Relaxed point defects in MgZnSi2As4 (I-4)

Each is one defect in a periodic cell, named by the atoms that it adds and removes. Nearby atoms may have rearranged, and its site needn't be the most stable one. Unless it was free, the lattice is the bulk crystal's, which may come from another functional.

Ag in place of one Zn atom (AgAs48Mg12Si24Zn11, charge -1), relaxed in r2SCAN:
96
Lattice="-8.6127 -8.6127 -5.4465 8.6127 -8.6127 -5.4465 5.7418 -5.7418 10.8931" pbc="T T T"
Mg -0.008 -17.21 -10.865
As 1.643 -15.798 -9.527
Ag 0.002 -14.354 -8.173
As 1.403 -18.518 -6.85
As -4.358 -12.774 -6.853
As 1.447 -12.718 -6.812
Mg -2.859 -14.353 -5.474
Mg 2.852 -14.364 -5.463
Si -5.74 -11.481 -5.451
Si 0.018 -11.465 -5.459
Mg -2.868 -8.623 -5.452
Si 5.741 -11.479 -5.448
Mg 2.88 -8.619 -5.428
As 1.279 -15.85 -4.065
As -1.274 -12.883 -4.073
As 4.44 -12.886 -4.064
As 4.442 -18.615 -4.046
As -4.413 -10.132 -4.047
As 1.273 -10.071 -4.039
As 7.024 -10.095 -4.043
As -1.305 -7.129 -4.047
As 4.451 -7.138 -4.039
Zn 2.852 -17.226 -2.722
Si -0.002 -14.367 -2.738
Si 5.733 -14.347 -2.719
Zn -2.84 -11.51 -2.733
Zn 2.84 -11.499 -2.742
Zn 8.611 -11.473 -2.72
Si -5.71 -8.636 -2.749
Si -0.004 -8.596 -2.71
Si 5.722 -8.637 -2.692
Zn -2.887 -5.735 -2.725
Zn 2.869 -5.745 -2.726
As 4.266 -21.369 -1.375
As -1.484 -15.651 -1.404
As 4.269 -15.661 -1.393
As 1.466 -13.071 -1.409
As 7.225 -13.062 -1.402
As -1.475 -9.907 -1.39
As 4.219 -9.942 -1.41
As 7.169 -7.377 -1.369
As -4.262 -7.326 -1.4
As 1.469 -7.303 -1.384
As -1.478 -4.169 -1.396
Si 2.848 -20.068 0.006
Mg 0 -17.223 -0.006
Mg 5.74 -17.244 0.024
Si 2.862 -14.358 -0.007
Si 8.613 -14.357 0.001
Mg 0.004 -11.489 0
Mg 5.739 -11.483 -0.019
Mg 11.478 -11.48 -0.001
Si -2.875 -8.612 0.003
Si 2.867 -8.613 -0.005
Si 8.583 -8.634 -0.008
Mg -0.006 -5.737 0.014
As 4.1 -18.655 1.368
As 1.534 -15.705 1.4
As 7.326 -15.746 1.397
As 4.17 -12.965 1.375
As 9.905 -12.965 1.395
As -1.594 -12.949 1.396
As 1.579 -10.003 1.397
As 7.311 -10.03 1.398
As -1.582 -7.22 1.404
As 4.165 -7.211 1.385
As 1.575 -4.255 1.398
Si 2.834 -17.206 2.693
Zn 5.733 -14.365 2.717
Zn -0.024 -14.326 2.738
Zn 11.506 -14.326 2.733
Si -2.875 -11.47 2.739
Si 2.885 -11.487 2.71
Si 8.59 -11.503 2.725
Zn -0.005 -8.617 2.73
Zn 5.737 -8.613 2.711
Si 2.867 -5.743 2.721
Si 8.633 -17.192 2.755
As 4.336 -15.936 4.031
As 10.127 -15.892 4.046
As 1.417 -12.77 4.039
As 4.352 -10.19 4.043
As 10.059 -10.203 4.033
As 4.347 -4.445 4.046
As 7.129 -12.805 4.06
As -1.385 -10.193 4.063
As 1.398 -7.04 4.052
Si 0.018 -11.504 5.449
Si 5.74 -11.491 5.443
Si 5.738 -5.742 5.444
Mg 2.868 -8.624 5.452
As 7.032 -10.093 6.835
As 4.446 -7.134 6.843
As 1.283 -10.08 6.851
Si 5.744 -8.614 8.173
As 7.201 -7.309 9.505

Ag in place of one Zn atom (AgAs48Mg12Si24Zn11, charge +1), relaxed in r2SCAN:
96
Lattice="-8.6127 -8.6127 -5.4465 8.6127 -8.6127 -5.4465 5.7418 -5.7418 10.8931" pbc="T T T"
As 1.676 -15.821 -9.451
Ag 0.014 -14.352 -8.16
As 1.425 -18.555 -6.85
As 1.485 -12.686 -6.875
As -4.377 -12.765 -6.832
Mg 2.855 -14.386 -5.484
Mg -2.858 -14.339 -5.486
Si 0.002 -11.469 -5.477
Si 5.741 -11.5 -5.448
Mg -2.86 -8.602 -5.423
Mg 8.59 -8.602 -5.383
As 1.29 -15.844 -4.068
As -1.27 -12.889 -4.081
As 4.425 -12.894 -4.06
As 1.296 -10.086 -4.06
As 4.455 -18.618 -4.031
As -4.398 -10.134 -4.045
As 7.021 -10.119 -4.035
As -1.284 -7.127 -4.045
As 4.42 -7.137 -4.031
Zn 2.869 -17.229 -2.724
Si 0.002 -14.373 -2.731
Si 5.734 -14.373 -2.707
Zn -2.83 -11.519 -2.722
Zn 2.84 -11.51 -2.739
Zn 8.617 -11.499 -2.722
Si -5.656 -8.676 -2.691
Si 5.672 -8.679 -2.734
Si -0.001 -8.616 -2.718
Zn -2.849 -5.744 -2.709
Zn 2.852 -5.734 -2.713
As -1.482 -15.651 -1.4
As 4.252 -15.677 -1.366
As 1.466 -13.07 -1.408
As 7.218 -13.058 -1.392
As 4.224 -9.962 -1.385
As -1.465 -9.922 -1.394
As 7.153 -7.411 -1.43
As -4.229 -7.328 -1.379
As 1.478 -7.328 -1.392
As -1.462 -4.167 -1.381
As 4.279 -21.371 -1.349
Si -2.863 -14.35 0.009
Si 2.854 -14.354 0.007
Si 8.634 -14.341 -0.008
Mg -5.716 -11.5 0.018
Mg 0.012 -11.49 0.007
Mg 5.74 -11.498 0.017
Si -2.849 -8.631 0.02
Si 2.861 -8.627 0.002
Si 8.634 -8.646 -0.028
Mg 0.003 -5.755 0.014
Si 2.863 -2.864 0.026
Mg 5.764 -17.241 0.062
As 1.518 -15.707 1.396
As 7.337 -15.716 1.396
As 4.15 -12.968 1.4
As 9.924 -12.961 1.412
As -1.581 -12.949 1.409
As 1.57 -10.006 1.419
As 7.329 -10.011 1.393
As -1.571 -7.231 1.419
As 4.188 -7.236 1.374
As 1.581 -4.274 1.402
As 4.075 -18.633 1.456
Si 8.688 -17.153 2.702
Zn -0.02 -14.319 2.749
Zn 5.742 -14.338 2.724
Zn 11.525 -14.323 2.739
Si -2.863 -11.473 2.75
Si 2.876 -11.479 2.737
Si 8.622 -11.489 2.731
Zn 5.751 -8.622 2.716
Si 2.896 -5.744 2.716
Si 2.795 -17.156 2.754
Zn 0.006 -8.615 2.755
As 4.341 -15.908 4.04
As 4.356 -10.184 4.047
As 4.365 -4.45 4.045
As 10.136 -15.891 4.065
As 1.403 -12.778 4.074
As 7.133 -12.77 4.053
As -1.392 -10.188 4.09
As 10.09 -10.18 4.056
As 1.419 -7.037 4.053
Mg 8.608 -14.346 5.436
Mg 2.899 -8.607 5.449
Mg 8.601 -8.617 5.447
Si 0.027 -11.471 5.482
Si 5.746 -11.469 5.453
Si 11.465 -11.48 5.481
As 1.333 -10.078 6.861
As 7.032 -10.076 6.858
As 4.457 -7.124 6.857
Si 5.745 -8.594 8.196
As 7.221 -7.288 9.533

Ag in place of one Zn atom (AgAs48Mg12Si24Zn11, atomic moments summing to 0.6 μB), relaxed in r2SCAN:
96
Lattice="-8.6127 -8.6127 -5.4465 8.6127 -8.6127 -5.4465 5.7418 -5.7418 10.8931" pbc="T T T"
As 1.665 -15.811 -9.485
Ag 0.01 -14.354 -8.167
As 1.415 -18.536 -6.851
As 1.467 -12.696 -6.85
As -4.368 -12.768 -6.843
Mg 2.854 -14.373 -5.479
Mg -2.857 -14.343 -5.482
Si 0.01 -11.464 -5.469
Si -5.745 -11.478 -5.436
Si 5.743 -11.49 -5.448
Mg -2.865 -8.61 -5.438
Mg 2.872 -8.611 -5.446
Mg 8.598 -8.598 -5.4
As 1.286 -15.844 -4.07
As -1.27 -12.886 -4.079
As 4.432 -12.89 -4.063
As 1.286 -10.078 -4.051
As 4.448 -18.615 -4.039
As -4.403 -10.134 -4.047
As 7.022 -10.108 -4.039
As -1.293 -7.127 -4.047
As 4.432 -7.137 -4.036
Zn 2.86 -17.225 -2.725
Si 0.002 -14.368 -2.735
Si 5.733 -14.361 -2.715
Zn -2.833 -11.516 -2.728
Zn 2.843 -11.503 -2.74
Zn 8.614 -11.486 -2.721
Si -5.677 -8.659 -2.718
Si 5.693 -8.661 -2.718
Si -0.002 -8.605 -2.715
Zn -2.866 -5.739 -2.717
Zn 2.859 -5.738 -2.719
As 4.273 -21.368 -1.361
As 4.261 -15.669 -1.379
As -1.482 -15.649 -1.403
As 1.468 -13.07 -1.409
As 7.22 -13.06 -1.399
As 4.222 -9.951 -1.397
As -1.47 -9.914 -1.394
As 7.159 -7.397 -1.406
As -4.242 -7.328 -1.39
As 1.474 -7.315 -1.389
As -1.469 -4.167 -1.39
Mg 5.754 -17.242 0.045
Si -2.868 -14.351 0.002
Si 2.86 -14.354 0
Si 8.624 -14.346 -0.006
Mg -5.731 -11.489 0.008
Mg 0.009 -11.488 0.002
Mg 5.741 -11.49 -0.001
Si -2.86 -8.62 0.012
Si 2.864 -8.619 -0.002
Si 8.611 -8.639 -0.019
Mg -0.002 -5.746 0.014
As 4.084 -18.642 1.416
As 1.527 -15.704 1.397
As 7.333 -15.728 1.395
As 4.161 -12.965 1.388
As 9.915 -12.961 1.403
As -1.588 -12.946 1.401
As 1.575 -10.003 1.407
As 7.321 -10.017 1.394
As -1.575 -7.226 1.412
As 4.178 -7.221 1.376
As 1.577 -4.264 1.4
Si 2.811 -17.176 2.726
Si 8.665 -17.166 2.724
Zn 5.738 -14.351 2.721
Zn -0.024 -14.323 2.739
Zn 11.517 -14.322 2.736
Si -2.869 -11.469 2.744
Si 2.879 -11.482 2.723
Si 8.607 -11.493 2.726
Zn 0.002 -8.615 2.743
Zn 5.743 -8.616 2.715
Si 2.883 -5.742 2.716
As 4.337 -15.919 4.036
As 4.354 -10.186 4.045
As 10.075 -10.189 4.044
As 4.356 -4.447 4.045
As 10.134 -15.891 4.055
As 1.408 -12.774 4.055
As 7.131 -12.784 4.054
As -1.388 -10.189 4.077
As 1.409 -7.035 4.051
Si 5.744 -11.478 5.448
Mg 2.884 -8.613 5.448
Mg 8.606 -8.611 5.443
Si 0.024 -11.485 5.466
Si 11.46 -11.469 5.467
As 7.033 -10.082 6.846
As 4.451 -7.127 6.849
As 1.311 -10.077 6.856
Si 5.745 -8.602 8.183
As 7.21 -7.297 9.519
